Relaxed structures from a DFT study of a regular In-O bond near the interface of amorphous SiO2 on amorphous InGaZnO4 (model 2)

They can include metastable forms and reference structures, such as a clean host or a free molecule. Learned potentials proposed many of the starting structures, and made any amorphous part.

A reaction's end (Ga20H3In20NO150Si35Zn20), relaxed in HSE06:
249
Lattice="11 0 0 0 11 0 0 0 26.7144" pbc="T T T"
In 8.434 5.738 0.122
In 0.031 9.042 0.079
O 3.546 9.067 0.105
Zn 9.06 1.149 0.229
O 7.006 1.432 0.218
Zn 10.761 3.501 0.627
O 7.252 3.945 0.602
O 6.758 6.898 0.74
O 6.833 9.458 0.925
Zn 5.917 0.131 1.01
O 9.786 10.547 1.003
Ga 2.571 10.534 1.102
Zn 2.703 7.581 1.219
O 9.785 7.833 1.314
Zn 2.381 2.567 1.744
O 3.995 6.269 1.709
O 4.248 0.015 1.819
O 9.538 2.41 1.768
O 1.485 9.178 1.801
O 1.029 4.067 2.041
O 9.11 5.334 2.101
O 1.665 0.86 2.159
In 8.529 9.229 2.264
Zn 10.588 0.748 2.438
Zn 10.735 6.564 2.371
In 7.924 3.423 2.622
In 5.761 6.659 2.583
O 1.518 6.849 2.941
O 3.547 3.354 2.991
In 2.864 5.27 3.186
O 6.612 2.02 3.397
O 7.487 7.648 3.448
Ga 4.557 10.267 3.505
O 8.922 10.821 3.528
O 6.774 5.088 3.645
Ga 1.646 8.6 3.64
O 3.535 8.76 3.738
In 0.091 3.623 3.83
Ga 8.509 5.997 3.827
O 6.353 10.194 3.79
Zn 4.815 2.391 4.053
O 0.146 1.645 4.213
Zn 1.917 0.836 4.282
Ga 7.363 0.663 4.427
O 9.166 4.078 4.395
O 4.436 6.271 4.426
O 10.078 6.737 4.433
O 3.869 0.62 4.543
O 0.925 10.016 4.611
Zn 10.064 0.111 5.135
O 1.541 4.682 5.065
Zn 6.88 8.68 5.125
Ga 5.734 5.172 5.318
Ga 3.704 7.717 5.471
O 8.61 1.374 5.641
O 4.576 3.671 5.609
O 1.776 7.796 5.562
O 5.011 9.016 5.986
Ga 2.763 3.65 6.096
In 0.227 6.372 6.144
O 6.608 6.774 6.13
O 8.31 9.591 6.081
O 2.297 1.86 6.187
O 6.145 0.978 6.27
In 8.989 3.292 6.401
O 7.03 4.272 6.397
Ga 1.088 9.508 6.466
In 4.327 0.029 6.562
O 10.981 0.004 6.892
O 9.509 5.378 7.122
O 3.93 6.707 7.069
Zn 6.096 2.739 7.247
Zn 7.843 0.448 7.285
Ga 0.848 1.553 7.323
Ga 7.698 5.85 7.315
O 2.675 9.902 7.298
O 10.842 3.086 7.372
Zn 5.508 7.778 7.537
O 10.857 8.371 7.472
Ga 9.042 8.875 7.56
O 2.777 4.121 7.855
O 7.965 2.346 8.09
O 1.032 6.145 8.199
Ga 2.91 5.935 8.354
O 8.133 7.488 8.363
O 4.379 0.621 8.644
Zn 10.956 4.541 8.693
O 8.369 10.173 8.758
Zn 3.317 2.525 8.856
O 1.645 1.467 8.978
O 5.362 3.073 9.011
O 7.044 5.374 9.029
O 5.348 8.81 9.086
In 3.436 9.767 9.247
Ga 0.594 7.862 9.283
O 2.5 7.807 9.652
Ga 8.509 2.741 9.772
Ga 8.588 6.23 9.83
Ga 5.543 4.687 9.879
O 3.991 5.71 9.859
O 9.885 1.551 9.954
Zn 9.852 10.612 9.999
O 9.332 4.439 10.132
O 0.493 9.601 10.121
O 10.21 7.121 10.225
In 7.067 9.024 10.173
Ga 0.601 2.029 10.338
In 5.212 1.368 10.472
O 0.904 3.872 10.61
O 3.621 2.698 10.854
O 7.338 2.123 11.092
O 3.389 10.66 11.149
Ga 3.484 7.076 11.188
O 7.751 7.192 11.198
O 6.084 10.609 11.312
O 8.714 9.781 11.485
Ga 2.552 3.959 11.555
O 5.899 4.733 11.671
O 0.663 1.129 11.891
Zn 10.485 4.693 11.857
O 5.125 7.746 11.858
In 1.453 10.198 11.91
O 2.74 5.705 12.237
In 9.498 7.952 12.285
In 7.685 0.409 12.417
O 2.599 8.416 12.433
Zn 6.815 3.384 12.642
In 4.487 9.581 12.584
O 10.644 6.318 12.81
In 6.526 6.393 12.774
O 2.092 3.443 13.252
Zn 1.264 7.195 13.278
O 6.16 1.73 13.359
O 10.041 3.432 13.441
O 0.101 9.006 13.427
O 7.848 4.777 13.629
In 0.69 2.035 13.757
O 7.971 7.636 13.885
O 1.485 0.071 14.039
O 8.841 0.421 14.065
O 5.296 10.446 14.2
In 3.009 5.006 14.296
O 5.003 5.94 14.287
Si 9.025 4.113 14.531
Si 5.445 0.982 14.617
Si 0.66 9.873 14.714
O 4.023 1.696 14.947
O 1.94 6.621 15.091
O 8.233 3.036 15.473
Si 7.906 7.913 15.486
O 4.046 8.095 15.538
Si 8.967 10.746 15.514
O 9.894 4.968 15.645
Si 5.05 6.841 15.643
O 1.659 9.103 15.681
O 7.993 9.49 15.743
O 10.495 10.297 15.718
O 6.367 1.174 15.938
N 0.268 2.239 15.889
O 2.603 3.8 15.871
O 6.498 7.345 16.013
Si 2.516 7.823 16.03
H 10.303 2.454 16.101
Si 3.584 2.598 16.21
H 0.866 3.012 16.188
H 0.487 1.408 16.429
O 8.976 7.182 16.448
Si 7.642 1.961 16.529
O 8.765 0.817 16.715
O 4.946 3.276 16.79
O 4.4 5.887 16.766
Si 9.636 5.826 17.015
O 2.807 1.675 17.271
Si 4.886 4.636 17.644
O 2.502 7.664 17.623
O 7.445 2.634 17.977
O 10.834 6.313 18.003
O 8.841 4.868 18.052
O 6.342 5.026 18.16
O 0.696 0.681 18.362
Si 7.566 4.099 18.642
Si 2.01 1.634 18.653
O 3.909 4.375 18.882
O 1.467 3.054 19.197
Si 2.677 7.821 19.208
O 9.922 9.675 19.253
Si 10.974 6.5 19.627
O 3.171 9.294 19.634
Si 10.892 10.949 19.567
O 3.01 0.946 19.712
O 3.77 6.808 19.797
O 1.272 7.419 19.884
O 7.494 3.969 20.244
Si 3.861 5.268 20.233
O 9.972 1.047 20.335
O 0.128 5.028 20.315
O 9.775 7.335 20.36
Si 2.675 10.568 20.49
Si 1.258 3.89 20.577
Si 9.352 8.884 20.593
O 1.073 10.473 20.579
O 2.595 4.686 21.035
O 5.215 5.158 21.044
O 7.767 8.933 20.972
Si 6.572 4.444 21.494
O 0.958 2.787 21.722
O 7.822 0.445 21.825
Si 9.439 0.503 21.772
O 9.897 9.898 21.802
O 3.296 10.698 21.948
Si 7.286 9.935 22.187
O 6.091 3.147 22.327
O 7.363 5.531 22.344
O 5.692 9.829 22.267
O 10.061 1.438 22.924
Si 4.491 10.61 23.007
Si 0.471 2.218 23.148
O 9.652 4.982 23.418
O 8.917 7.407 23.411
O 5.062 1.036 23.493
Si 8.324 5.903 23.573
Si 5.453 2.582 23.677
O 7.886 9.708 23.682
O 1.404 1.199 24.013
O 4.071 3.312 24.184
O 0.484 3.449 24.174
O 0.99 5.965 24.286
O 3.914 9.849 24.293
Si 8.923 8.684 24.402
Si 10.819 4.865 24.501
O 6.566 2.827 24.833
O 3.269 7.322 24.796
O 10.345 9.216 24.866
O 7.621 5.667 24.973
Si 4.037 8.644 25.349
Si 2.109 6.351 25.387
O 5.621 8.328 25.464
Si 1.243 1.274 25.64
Si 3.529 3.499 25.696
O 8.2 8.222 25.8
O 2.832 4.94 25.881
O 10.274 4.881 26.046
O 10.83 1.836 26.189
O 2.423 2.364 26.22
O 1.575 10.825 26.262
Si 6.406 2.89 26.443
O 1.357 7.129 26.583
Si 6.781 8.244 26.552
O 4.795 3.152 26.688

A reaction's end (Ga20H3In20NO150Si35Zn20), relaxed in HSE06:
249
Lattice="11 0 0 0 11 0 0 0 26.7144" pbc="T T T"
O 6.984 1.437 0.149
In 8.382 5.744 0.105
In 0.017 9.06 0.095
O 3.529 9.08 0.127
Zn 9.047 1.169 0.221
Zn 10.732 3.539 0.622
O 7.253 3.932 0.551
O 6.727 6.909 0.749
O 6.815 9.474 0.935
Zn 5.909 0.158 0.992
O 9.77 10.571 1.001
Ga 2.566 10.549 1.114
Zn 2.688 7.582 1.228
O 9.781 7.864 1.341
Zn 2.366 2.588 1.73
O 3.991 6.279 1.721
O 4.252 0.028 1.823
O 9.527 2.42 1.761
O 1.482 9.195 1.818
O 1.016 4.083 2.029
O 9.088 5.345 2.086
O 1.665 0.879 2.161
In 8.515 9.249 2.279
Zn 10.583 0.763 2.441
Zn 10.726 6.583 2.383
In 7.915 3.433 2.609
In 5.753 6.673 2.607
O 1.52 6.856 2.944
O 3.546 3.36 2.974
In 2.869 5.277 3.203
O 6.62 2.014 3.388
O 7.49 7.647 3.459
Ga 4.579 10.268 3.501
O 8.94 10.829 3.543
O 6.775 5.082 3.639
Ga 1.667 8.601 3.653
In 0.096 3.629 3.823
Ga 8.514 5.991 3.83
O 3.558 8.761 3.751
O 6.375 10.193 3.797
Zn 4.817 2.392 4.028
O 0.167 1.652 4.217
Zn 1.935 0.839 4.293
Ga 7.375 0.674 4.447
O 9.172 4.074 4.389
O 4.446 6.264 4.442
O 10.091 6.721 4.438
O 3.89 0.617 4.547
O 0.954 10.017 4.634
Zn 10.097 0.109 5.145
O 1.557 4.669 5.068
Zn 6.911 8.681 5.137
Ga 5.752 5.147 5.321
Ga 3.729 7.709 5.494
O 8.647 1.376 5.648
O 4.584 3.661 5.586
O 1.803 7.784 5.571
O 5.048 8.999 6.001
Ga 2.78 3.631 6.097
O 6.631 6.742 6.124
O 8.349 9.575 6.099
O 2.326 1.838 6.219
In 0.249 6.362 6.158
O 6.197 0.946 6.263
In 9.051 3.283 6.415
O 7.068 4.237 6.384
Ga 1.121 9.503 6.485
In 4.363 0.012 6.559
O 0.009 10.995 6.912
O 9.546 5.357 7.11
O 3.969 6.703 7.097
Zn 6.188 2.695 7.245
Zn 7.911 0.416 7.292
Ga 7.732 5.82 7.3
O 2.714 9.882 7.317
Ga 0.882 1.531 7.374
O 10.892 3.072 7.407
Zn 5.566 7.761 7.546
O 10.903 8.359 7.492
Ga 9.081 8.85 7.58
O 2.807 4.099 7.858
O 8.064 2.302 8.118
O 1.086 6.134 8.22
O 8.169 7.445 8.34
Ga 2.958 5.905 8.369
O 4.44 0.583 8.64
Zn 0.068 4.495 8.749
Zn 3.372 2.476 8.814
O 8.423 10.148 8.78
O 1.682 1.436 9.023
O 5.423 3.043 8.966
O 7.094 5.32 9.019
O 5.401 8.772 9.109
Ga 0.659 7.85 9.298
In 3.5 9.745 9.266
O 2.565 7.8 9.699
Ga 8.595 2.694 9.809
Ga 8.643 6.177 9.8
Ga 5.591 4.635 9.869
O 4.011 5.65 9.896
Zn 9.894 10.587 10.037
O 9.977 1.528 10.114
O 9.409 4.403 10.149
O 10.254 7.096 10.192
In 7.104 8.98 10.219
O 0.541 9.574 10.18
In 5.274 1.338 10.464
Ga 0.721 1.999 10.454
O 1.012 3.867 10.636
O 3.702 2.676 10.77
O 7.351 2.091 11.083
Ga 3.58 7.1 11.22
O 7.798 7.127 11.151
O 3.475 10.617 11.177
O 6.129 10.587 11.37
Ga 2.726 4.015 11.477
O 8.745 9.722 11.483
O 5.882 4.69 11.68
Zn 10.571 4.655 11.886
O 5.214 7.768 11.905
O 0.9 1.16 12.032
In 1.541 10.184 11.951
In 9.607 7.905 12.204
O 2.85 5.731 12.279
In 7.726 0.378 12.443
O 2.693 8.409 12.52
Zn 6.829 3.33 12.637
In 6.605 6.338 12.749
In 4.562 9.606 12.69
O 10.785 6.313 12.766
O 2.484 3.343 13.153
Zn 1.446 7.031 13.255
O 6.163 1.729 13.441
O 0.162 8.971 13.403
O 7.922 4.696 13.53
O 10.271 3.567 13.566
O 9.145 0.709 13.781
O 8.12 7.507 13.754
In 0.907 2.09 13.917
O 1.69 10.893 14.165
In 3.223 4.823 14.32
O 5.33 10.499 14.345
O 5.17 5.963 14.4
Si 9.079 4.128 14.524
Si 5.424 1.058 14.731
Si 0.839 9.677 14.69
O 3.93 1.641 15.014
O 8.332 9.737 15.039
O 2.127 6.34 15.165
Si 8.044 8.192 15.212
Si 9.321 0.119 15.276
O 8.319 2.97 15.395
N 10.712 1.37 15.563
O 1.826 3.204 15.553
O 4.047 8.06 15.562
O 9.655 5.132 15.693
Si 5.262 7.005 15.651
O 1.557 8.741 15.75
O 6.571 7.88 15.754
O 10.581 10 15.799
H 10.297 2.231 15.894
O 6.22 1.543 16.088
Si 3.152 2.544 16.089
Si 2.593 7.593 16.081
H 10.25 9.181 16.215
H 0.294 1.086 16.342
O 4.116 3.906 16.252
O 9.042 7.539 16.355
Si 7.718 1.981 16.529
O 8.54 0.614 16.616
Si 9.322 6.047 16.984
O 5.1 6.178 17.024
O 2.94 1.783 17.473
Si 4.675 4.733 17.541
O 2.636 7.433 17.673
O 8.106 5.361 17.83
O 8.009 2.679 17.964
O 10.488 6.26 18.091
O 5.909 3.964 18.151
O 0.675 0.721 18.404
Si 7.454 4.064 18.564
Si 1.966 1.699 18.739
O 3.573 4.814 18.695
O 1.393 3.118 19.232
Si 2.595 7.859 19.226
O 9.865 9.72 19.281
O 3.017 9.393 19.488
Si 10.837 10.997 19.603
Si 10.836 6.541 19.659
O 1.109 7.52 19.733
O 2.911 1.023 19.858
O 3.602 6.985 20.118
O 7.543 4.104 20.174
Si 3.763 5.391 20.206
O 9.916 1.095 20.366
O 0.119 5.11 20.383
O 9.69 7.387 20.45
Si 2.588 10.58 20.507
Si 1.225 3.942 20.619
Si 9.288 8.944 20.634
O 0.99 10.493 20.629
O 5.227 5.164 20.768
O 7.704 9.006 20.999
O 2.612 4.66 21.059
Si 6.547 4.512 21.398
O 0.903 2.833 21.746
Si 9.384 0.562 21.808
O 9.832 9.956 21.839
O 7.767 0.507 21.876
O 3.235 10.551 21.955
O 6.022 3.241 22.249
Si 7.247 9.99 22.237
O 7.281 5.593 22.312
O 5.66 9.852 22.32
O 10.014 1.49 22.958
Si 4.435 10.634 23.01
Si 0.427 2.265 23.174
O 4.95 1.119 23.359
O 9.595 5.032 23.406
O 8.842 7.448 23.405
Si 5.395 2.644 23.598
Si 8.252 5.941 23.552
O 7.86 9.759 23.727
O 1.376 1.245 24.016
O 4.034 3.383 24.145
O 0.437 3.504 24.186
O 0.943 6.018 24.279
Si 8.889 8.706 24.421
O 3.916 9.943 24.36
Si 10.765 4.921 24.492
O 6.52 2.826 24.758
O 3.224 7.391 24.774
O 7.553 5.683 24.95
O 10.32 9.214 24.88
Si 2.077 6.402 25.369
Si 4.014 8.687 25.363
O 5.594 8.344 25.473
Si 1.235 1.307 25.648
Si 3.509 3.55 25.667
O 8.174 8.22 25.816
O 2.812 4.993 25.853
O 10.227 4.926 26.039
O 10.82 1.868 26.192
O 2.411 2.411 26.204
O 1.573 10.859 26.267
Si 6.39 2.899 26.376
O 4.787 3.193 26.638
O 1.337 7.163 26.583
Si 6.752 8.257 26.566
